Relaxed structures: amorphous SiO2/HfO2 with an oxide layer of 75% Eu and 25% P

Each slab has the added oxide between SiO2 below and HfO2 above. Learned potentials melted, quenched and relaxed it. DFT then relaxed only its middle, for up to 12 steps.

A slab (Eu6Hf24O110P2Si24), relaxed in r2SCAN:
166
Lattice="10.5 0 0 0 10.5 0 0 0 30" pbc="T T F"
O 8.124 0.929 5.466
O 7.974 6.078 5.61
O 0.269 1.223 5.738
O 9.106 3.44 5.666
O 7.489 8.835 5.683
O 5.513 0.102 5.779
Si 9.298 1.867 6.104
Si 7.098 10.354 6.127
O 2.879 0.58 6.278
O 4.642 2.486 6.37
Si 8.251 4.642 6.388
O 5.643 7.14 6.403
Si 7.268 7.373 6.363
O 1.047 9.253 6.542
O 6.774 4.021 6.588
O 4.247 4.987 6.625
Si 1.318 0.357 6.658
Si 4.408 0.924 6.662
O 2.831 7.26 6.722
Si 4.265 6.544 7.045
Si 5.257 3.793 7.057
Si 1.547 7.996 7.449
O 7.22 0.104 7.739
O 9.171 1.807 7.724
O 0.276 7.023 7.731
O 9.016 5.047 7.777
O 8.074 7.434 7.797
O 1.049 0.831 8.195
O 4.71 0.629 8.252
Si 9.333 6.546 8.351
O 5.75 8.758 8.556
O 5.366 3.629 8.669
O 4.401 6.579 8.667
Si 6.03 10.327 8.793
Si 10.263 1.562 8.876
O 2.059 8.61 8.856
O 2.837 3.448 9.229
Si 4.941 7.824 9.602
O 0.264 2.863 9.654
O 9.45 0.531 9.793
Si 4.334 3.546 9.907
O 9.217 6.331 9.924
O 6.806 10.429 10.24
Si 1.587 3.496 10.335
Si 2.262 8.683 10.447
O 3.899 8.853 10.431
O 1.358 5.048 10.628
O 5.933 7.307 10.723
Si 8.22 0.588 10.825
O 4.866 2.22 10.817
O 4.332 4.684 11.074
O 9.788 8.427 11.096
O 7.643 2.059 11.18
O 1.456 9.95 11.201
Si 9.262 6.92 11.42
O 1.981 7.41 11.356
O 1.964 2.703 11.701
Si 6.2 2.23 11.874
Si 1.396 6.007 11.941
Si 10.37 9.594 12.049
O 9.042 0.075 12.133
O 7.891 6.795 12.229
Eu 3.226 0.944 12.273
O 10.338 6.188 12.343
Si 6.365 7.289 12.282
O 6.282 3.709 12.483
Si 4.94 4.664 12.622
O 5.716 0.942 12.78
O 5.393 6.182 12.96
O 6.391 8.748 12.986
O 2.174 5.504 13.211
O 0.358 9.236 13.479
O 4.06 9.663 13.483
Si 5.634 9.998 13.708
O 4.146 3.836 13.763
Eu 1.778 3.502 14.12
O 2.32 1.175 14.238
Eu 2.169 9.315 14.679
O 7.911 2.152 14.927
O 10.21 3.256 14.866
O 6.165 10.371 15.165
P 8.85 3.215 15.543
O 8.205 4.58 15.599
O 5.702 5.982 15.762
O 8.92 7.57 15.922
Eu 4.899 4.066 15.979
O 8.992 10.102 16.082
O 2.61 3.654 16.234
O 0.607 8.642 16.373
Hf 7.36 0.837 16.466
Hf 7.388 6.338 16.589
P 9.569 8.769 16.625
O 3.054 9.707 16.599
O 6 2.355 17.049
O 9.011 2.599 17
Eu 2.404 1.347 17.113
O 6.825 7.888 17.648
O 2.578 6.554 17.812
Hf 2.223 8.518 18.023
Hf 2.11 4.584 18.095
O 7.291 5.101 18.144
O 9.349 8.764 18.138
O 4.191 4.344 18.317
O 1.222 10.42 18.299
O 7.338 0.125 18.403
O 1.144 2.795 18.387
O 0.108 5.141 18.397
O 3.93 1.432 18.696
Hf 9.704 3.201 18.861
Hf 5.548 2.923 19.003
O 3.841 8.677 19.183
O 7.63 2.841 19.385
Hf 7.516 8.462 19.353
O 0.951 8.041 19.648
O 9.74 1.445 19.841
Eu 4.192 6.344 19.859
O 8.844 6.931 19.982
Hf 0.383 10.181 20.017
Hf 4.228 0.014 20.088
Hf 7.482 5.367 20.088
Hf 0.247 6.213 20.107
O 6.285 6.98 20.084
Hf 7.661 0.949 20.202
O 2.121 5.109 20.171
O 5.697 1.568 20.431
O 5.699 4.417 20.542
O 6.066 9.628 20.545
O 9.384 4.448 20.56
O 8.965 9.66 20.6
O 2.295 10.113 20.703
O 0.516 0.452 22.226
O 4.016 0.459 22.223
O 7.516 0.459 22.225
O 0.519 5.702 22.23
O 4.016 5.711 22.227
O 7.515 5.712 22.23
O 0.518 3.176 22.42
O 4.017 3.184 22.423
O 7.52 3.186 22.418
O 0.516 8.426 22.411
O 4.017 8.433 22.425
O 7.516 8.433 22.423
Hf 2.267 4.298 22.713
Hf 5.768 4.302 22.708
Hf 9.27 4.3 22.712
Hf 2.265 9.546 22.704
Hf 5.766 9.55 22.71
Hf 9.267 9.549 22.706
Hf 0.516 1.709 23.811
Hf 4.015 1.712 23.809
Hf 7.517 1.716 23.807
Hf 0.517 6.964 23.809
Hf 4.016 6.962 23.814
Hf 7.516 6.965 23.814
O 2.265 0.417 24.176
O 5.763 0.421 24.18
O 9.265 0.419 24.178
O 2.264 2.858 24.241
O 5.769 2.862 24.233
O 9.267 2.861 24.238
O 2.269 5.669 24.184
O 5.765 5.671 24.182
O 9.267 5.671 24.183
O 2.261 8.111 24.235
O 5.767 8.113 24.242
O 9.27 8.113 24.234

A slab (Eu6Hf24O110P2Si24), relaxed in r2SCAN:
166
Lattice="10.5 0 0 0 10.5 0 0 0 30" pbc="T T F"
O 7.371 4.934 5.495
O 4.651 5.591 5.467
O 1.428 1.684 5.743
O 9.384 2.866 5.737
O 2.756 3.813 5.703
O 6.246 7.569 5.682
O 9.777 0.232 6.007
Si 6.162 5.963 5.984
O 4.251 1.66 6.169
Si 10.389 1.69 6.311
O 6.855 2.518 6.347
Si 8.045 3.649 6.324
Si 3.29 5.213 6.286
O 2.093 6.323 6.298
O 6.211 10.37 6.308
Si 2.782 2.344 6.391
O 8.3 8.687 6.455
O 0.492 8.458 6.645
Si 6.706 8.83 6.628
Si 5.757 1.38 6.782
Si 9.676 9.382 6.891
Si 1.117 7.121 7.337
O 6.214 5.723 7.59
O 8.59 4.231 7.764
O 3.717 4.89 7.816
O 10.267 6.33 7.823
O 10.495 1.789 7.943
O 2.528 2.356 8.01
O 6.161 8.542 8.125
O 5.701 1.542 8.395
O 9.468 9.701 8.461
O 0.676 4.146 8.627
Si 9.78 4.975 8.589
Si 5.046 5.304 8.622
O 2.06 7.514 8.608
Si 1.121 2.605 8.784
O 1.595 9.846 9.357
O 5.362 3.942 9.451
Si 5.475 8.141 9.539
Si 0.065 10.119 9.544
O 4.926 6.596 9.576
O 4.087 9.011 9.617
Si 5.195 2.347 9.765
Si 2.559 8.525 9.762
O 9.277 5.522 9.989
O 1.097 1.95 10.254
O 3.71 1.965 10.344
O 6.537 8.392 10.71
O 9.938 9.909 10.935
O 6.162 1.965 10.979
O 2.268 7.906 11.185
Si 2.429 1.911 11.356
Si 9.36 5.855 11.602
O 7.902 6.484 11.946
O 2.155 0.422 11.989
O 8.199 0.985 12.016
O 0.002 6.974 11.98
O 9.673 4.445 12.237
Si 7.061 7.851 12.196
Si 9.088 10.178 12.294
O 2.296 3.076 12.406
Si 6.646 1.519 12.459
Si 1.484 7.401 12.548
O 8.256 8.915 12.696
O 10.247 0.306 13.261
O 5.861 0.427 13.28
Eu 9.387 2.682 13.305
O 5.915 7.851 13.258
Si 1.38 10.425 13.349
O 7.11 2.756 13.402
O 2.231 6.26 13.353
O 1.403 8.818 13.411
Eu 2.542 4.308 14.319
O 1.845 0.899 14.52
O 0.43 3.724 14.82
O 4.04 2.465 14.933
Eu 5.624 9.347 14.911
O 8.796 4.983 15.26
Si 3.073 1.31 15.555
Eu 6.378 2.522 15.65
O 8.921 2.585 15.598
P 9.715 3.9 15.783
O 5.82 6.237 15.908
O 3.741 10.377 15.871
O 7.356 8.718 16.109
O 10.488 6.888 16.32
O 6.442 0.531 16.433
Eu 8.059 6.724 16.544
O 3.183 4.766 16.62
O 2.434 7.629 16.801
O 2.391 1.952 16.894
O 0.519 9.297 16.936
Hf 4.367 6.454 17.051
P 0.907 7.814 17.055
O 10.262 4.121 17.176
O 6.613 3.786 17.378
O 5.052 8.385 17.392
Hf 6.774 9.636 17.869
Eu 3.227 9.666 18.02
Hf 2.428 3.562 18.107
O 8.441 8.306 18.396
O 0.711 7.679 18.63
O 8.378 5.768 18.743
O 5.109 0.163 18.778
O 8.362 0.348 18.776
O 5.119 5.74 18.786
O 1.588 5.282 18.953
Hf 10.021 9.587 18.984
O 1.353 10.494 19.084
Hf 6.798 4.399 19.177
Hf 10.11 4.589 19.163
O 0.796 2.906 19.265
O 3.396 2.578 19.511
O 3.251 7.972 19.741
O 8.65 3.395 19.758
O 6.472 8.194 20.044
O 6.305 2.745 20.14
Hf 4.894 1.333 20.339
Hf 1.636 6.79 20.324
Hf 8.251 7.27 20.273
Hf 1.502 1.422 20.387
Hf 8.178 1.544 20.395
Hf 4.905 6.987 20.412
O 9.833 8.474 20.591
O 10.08 0.719 20.801
O 10.209 5.768 20.8
O 6.689 5.734 20.876
O 3.178 0.412 20.951
O 6.648 0.392 20.967
O 3.221 5.755 20.965
O 1.405 1.663 22.519
O 4.9 1.661 22.513
O 8.409 1.665 22.511
O 1.406 6.912 22.515
O 4.903 6.912 22.515
O 8.406 6.915 22.512
O 1.404 4.39 22.709
O 4.901 4.391 22.704
O 8.402 4.393 22.705
O 1.406 9.638 22.707
O 4.902 9.641 22.711
O 8.405 9.645 22.707
Hf 3.153 0.259 23.004
Hf 6.653 0.258 22.998
Hf 10.156 0.261 23
Hf 3.152 5.51 23
Hf 6.652 5.51 22.998
Hf 10.152 5.509 22.998
Hf 1.403 2.925 24.1
Hf 4.901 2.924 24.094
Hf 8.403 2.923 24.093
Hf 1.403 8.174 24.098
Hf 4.903 8.173 24.099
Hf 8.404 8.176 24.095
O 3.154 1.636 24.473
O 6.654 1.635 24.464
O 10.153 1.635 24.47
O 3.153 4.077 24.526
O 6.65 4.074 24.52
O 10.151 4.076 24.524
O 3.153 6.885 24.47
O 6.655 6.885 24.467
O 10.154 6.886 24.467
O 3.152 9.326 24.531
O 6.654 9.326 24.524
O 10.154 9.328 24.524

A slab (Eu6Hf24O110P2Si24), relaxed in r2SCAN:
166
Lattice="10.5 0 0 0 10.5 0 0 0 30" pbc="T T F"
O 0.847 8.879 5.311
O 0.932 1.259 5.527
O 0.265 6.257 5.638
O 2.784 7.264 5.654
Si 1.23 7.497 6.082
O 1.045 3.868 6.232
Si 0.783 10.255 6.163
O 8.918 4.305 6.301
O 5.348 8.243 6.264
O 4.71 5.647 6.391
Si 10.377 4.962 6.545
Si 4.135 7.156 6.511
Si 1.398 2.364 6.656
O 9.794 10.191 6.759
O 8.168 1.87 6.882
O 4.761 0.127 7.048
O 2.973 2.084 6.958
O 6.418 3.913 7.079
O 2.071 10.156 7.181
Si 7.937 3.423 7.255
Si 5.804 9.42 7.332
O 7.31 9.97 7.264
Si 8.584 0.428 7.506
Si 3.33 0.616 7.587
Si 5.347 4.935 7.707
O 1.03 7.616 7.711
O 0.608 2.029 8.037
O 10.328 5.417 8.107
O 3.703 7.353 8.069
O 4.253 4.157 8.616
O 5.888 6.121 8.729
O 8.192 3.64 8.829
O 5.713 8.797 8.836
Si 0.256 6.779 8.876
O 9.165 0.664 9.028
Si 4.938 7.411 9.126
O 3.46 0.611 9.195
Si 0.049 1.468 9.432
O 9.461 7.566 9.433
O 1.377 6.646 10.048
Si 3.955 3.846 10.217
O 1.129 0.732 10.349
Si 8.396 3.036 10.296
O 9.959 2.65 10.381
O 4.081 7.549 10.522
O 7.306 1.847 10.569
O 2.901 2.672 10.575
Si 3.105 1.03 10.727
O 3.334 5.171 10.873
Si 2.745 6.653 10.885
O 5.347 3.51 11.02
Si 9.141 7.927 10.992
O 4.768 1.008 11.277
O 7.677 8.593 11.292
Si 5.95 2.049 11.448
O 8.137 4.073 11.496
O 10.274 8.818 11.63
O 9.001 6.451 11.673
O 2.649 0.155 12.072
Si 8.07 5.384 12.38
O 2.401 7.177 12.433
Eu 0.405 0.131 12.528
O 6.519 5.679 12.746
Si 7.312 9.043 12.822
O 9.458 2.052 12.93
O 6.597 1.982 13.012
O 5.773 9.333 13.008
O 1.662 4.715 13.094
O 8.231 10.385 13.151
Eu 3.69 9.163 13.388
Si 8.102 1.455 13.525
O 4.12 5.939 13.649
Si 2.494 5.967 13.594
O 8.769 5.156 13.879
O 7.9 7.963 13.894
Eu 0.079 3.651 14.055
Si 5.591 5.496 14.069
O 1.077 9.106 14.309
O 1.197 1.664 14.382
O 3.645 1.259 14.816
O 5.569 4.089 14.857
O 8.053 1.793 15.123
O 2.051 6.326 15.117
Hf 8.32 6.589 15.193
O 6.225 6.395 15.299
P 2.349 1.822 15.365
Eu 5.735 1.93 15.414
O 4.271 8.915 15.456
O 2.505 3.351 15.647
P 0.304 8.892 15.605
O 10.013 7.544 15.684
O 9.771 10.003 15.815
O 0.057 4.429 16.178
Hf 2.064 5.074 16.622
O 2.024 1.181 16.708
O 6.526 0.152 16.79
O 7.998 5.289 16.789
O 1.28 8.838 16.799
Hf 5.854 4.921 16.978
Hf 5.307 9.139 16.996
Eu 8.656 0.828 17.141
O 3.896 5.3 17.233
O 5.983 3.029 17.263
O 6.438 7.705 17.781
Hf 9.523 4.591 17.941
Hf 1.89 10.216 18.121
O 3.889 9.648 18.297
O 0.987 5.263 18.419
O 9.505 2.679 18.509
O 10.431 0.212 18.583
O 6.022 5.352 18.978
O 8.809 5.808 19.3
Hf 7.275 7.024 19.433
O 2.214 1.409 19.609
O 8.492 8.607 19.619
O 1.674 8.995 19.698
Hf 0.269 1.827 19.964
O 3.055 3.983 20.239
O 3.098 6.55 20.221
Hf 4.651 5.263 20.418
Hf 1.459 5.38 20.372
Eu 3.809 8.723 20.39
Hf 10.247 8.869 20.405
Hf 4.011 2.032 20.604
O 4.905 0.295 20.82
O 0.47 3.636 20.88
O 5.708 7.128 20.872
O 5.414 3.438 20.97
O 0.396 7.042 20.993
O 0.065 0.219 21.082
O 4.209 1.888 22.602
O 9.456 1.887 22.599
O 4.204 5.38 22.604
O 9.453 5.38 22.606
O 4.207 8.879 22.605
O 9.455 8.877 22.604
O 1.481 1.883 22.799
O 6.733 1.881 22.794
O 1.479 5.382 22.807
O 6.73 5.38 22.801
O 1.481 8.879 22.802
O 6.731 8.88 22.799
Hf 0.369 0.131 23.086
Hf 5.619 0.132 23.088
Hf 0.366 3.631 23.091
Hf 5.615 3.631 23.087
Hf 0.366 7.131 23.094
Hf 5.616 7.129 23.088
Hf 2.953 1.882 24.186
Hf 8.203 1.882 24.183
Hf 2.952 5.38 24.191
Hf 8.201 5.38 24.189
Hf 2.952 8.88 24.189
Hf 8.201 8.879 24.187
O 1.806 0.132 24.612
O 4.247 0.133 24.558
O 7.056 0.133 24.612
O 9.495 0.134 24.553
O 1.804 3.629 24.618
O 4.244 3.631 24.561
O 7.054 3.63 24.612
O 9.495 3.63 24.563
O 1.803 7.133 24.622
O 4.244 7.13 24.559
O 7.053 7.131 24.615
O 9.493 7.131 24.564
